Relaxed structures: Rb2CuPo2

Biaxial strain was applied to Rb2CuPo2 in the (001) plane. Positive strain is tensile. Indices refer to the conventional cell of the ordered crystal (Ibam). The atoms and the rest of the lattice relaxed, so that the only stress is the imposed one.

Rb2CuPo2 (Ibam), +0.5% biaxial strain in the (001) plane, relaxed in r2SCAN (VASP):
{"group": "Ibam", "cell": {"a": 7.654, "b": 14.976, "c": 7.091}, "sites": [["Cu", "4a", 0, 0, 0.25], ["Po", "8j", 0.1771, 0.1031, 0.5], ["Rb", "8j", 0.1831, 0.3607, 0.5]]}

Rb2CuPo2 (Ibam), +0.5% biaxial strain in the (001) plane, relaxed in PBEsol (VASP):
{"group": "Ibam", "cell": {"a": 7.555, "b": 14.77, "c": 6.997}, "sites": [["Cu", "4a", 0, 0, 0.25], ["Po", "8j", 0.1771, 0.1034, 0.5], ["Rb", "8j", 0.1829, 0.3608, 0.5]]}

Rb2CuPo2 (Ibam), +1% biaxial strain in the (001) plane, relaxed in r2SCAN (VASP):
{"group": "Ibam", "cell": {"a": 7.693, "b": 15.05, "c": 7.073}, "sites": [["Cu", "4a", 0, 0, 0.25], ["Po", "8j", 0.1766, 0.1029, 0.5], ["Rb", "8j", 0.1835, 0.3608, 0.5]]}

Rb2CuPo2 (Ibam), +1% biaxial strain in the (001) plane, relaxed in PBEsol (VASP):
{"group": "Ibam", "cell": {"a": 7.593, "b": 14.844, "c": 6.981}, "sites": [["Cu", "4a", 0, 0, 0.25], ["Po", "8j", 0.1766, 0.1032, 0.5], ["Rb", "8j", 0.1832, 0.3609, 0.5]]}

Rb2CuPo2 (Ibam), +1.5% biaxial strain in the (001) plane, relaxed in r2SCAN (VASP):
{"group": "Ibam", "cell": {"a": 7.731, "b": 15.125, "c": 7.057}, "sites": [["Cu", "4a", 0, 0, 0.25], ["Po", "8j", 0.176, 0.1027, 0.5], ["Rb", "8j", 0.1841, 0.361, 0.5]]}

Rb2CuPo2 (Ibam), +1.5% biaxial strain in the (001) plane, relaxed in PBEsol (VASP):
{"group": "Ibam", "cell": {"a": 7.63, "b": 14.917, "c": 6.957}, "sites": [["Cu", "4a", 0, 0, 0.25], ["Po", "8j", 0.1762, 0.1031, 0.5], ["Rb", "8j", 0.1838, 0.3611, 0.5]]}

Rb2CuPo2 (Ibam), +1.5% biaxial strain in the (001) plane, other dimensions held, relaxed in r2SCAN (VASP):
{"group": "Ibam", "cell": {"a": 7.731, "b": 15.125, "c": 7.111}, "sites": [["Cu", "4a", 0, 0, 0.25], ["Po", "8j", 0.1758, 0.1022, 0.5], ["Rb", "8j", 0.1847, 0.361, 0.5]]}

Rb2CuPo2 (Ibam), +1.5% biaxial strain in the (001) plane, other dimensions held, relaxed in PBEsol (VASP):
{"group": "Ibam", "cell": {"a": 7.63, "b": 14.917, "c": 7.013}, "sites": [["Cu", "4a", 0, 0, 0.25], ["Po", "8j", 0.1757, 0.1026, 0.5], ["Rb", "8j", 0.1837, 0.361, 0.5]]}
